Relaxed structures: R-3m RbNdS2(0001) on P63/mmc WSe2(0001)

4 cells of RbNdS2(0001) on 7 of WSe2(0001), with [2-1-10] along [5-4-10]; the film is strained by +4.0% and +4.0% in the plane and −3.6% along its normal. The learned potential PET-MAD placed the film on the substrate, for up to three pairs of terminations. DFT then relaxed up to 6 Å on each side of the interface, with the rest of the substrate held and the rest of the film rigid, and the same atoms of each slab alone.

The strained slab of R-3m RbNdS2(0001) alone (12 Nd, 12 Rb and 24 S atoms), relaxed in r2SCAN+rVV10:
48
Lattice="-1.6497 8.5719 0 -6.5986 -5.7146 0 0 0 35.84" pbc="T T F"
Rb -0.423 -0.057 7.157
Rb -4.546 1.371 7.157
S -2.07 1.856 9.042
S -6.194 3.284 9.041
S -5.343 -0.928 9.12
S -2.869 6.215 9.121
Nd -6.168 -3.311 10.482
Nd -3.694 3.833 10.481
Nd -2.89 -0.51 10.579
Nd -7.013 0.918 10.579
S -3.716 -2.896 11.973
S -0.395 0.025 11.993
S -4.519 1.453 11.993
S -1.242 4.247 11.973
Rb -5.358 -0.96 14.238
Rb -2.058 1.898 14.238
Rb -6.183 3.326 14.238
Rb -2.883 6.184 14.238
S -6.182 -3.341 16.481
S -2.883 -0.484 16.481
S -7.007 0.944 16.481
S -3.708 3.802 16.481
Nd -3.707 -2.864 17.92
Nd -0.407 -0.006 17.92
Nd -4.532 1.422 17.92
Nd -1.232 4.28 17.92
S -5.356 -0.959 19.362
S -2.057 1.898 19.362
S -6.181 3.327 19.362
S -2.882 6.184 19.362
Rb -6.183 -3.341 21.604
Rb -2.883 -0.483 21.604
Rb -7.007 0.945 21.604
Rb -3.708 3.802 21.604
S -3.698 -2.835 23.822
S -0.419 -0.037 23.814
S -4.544 1.392 23.814
S -1.224 4.308 23.822
Nd -2.05 1.92 25.264
Nd -6.174 3.349 25.264
Nd -5.363 -0.983 25.36
Nd -2.888 6.16 25.36
S -6.192 -3.367 26.765
S -2.869 -0.442 26.831
S -6.993 0.987 26.831
S -3.718 3.777 26.765
Rb -0.393 0.028 28.756
Rb -4.517 1.457 28.756
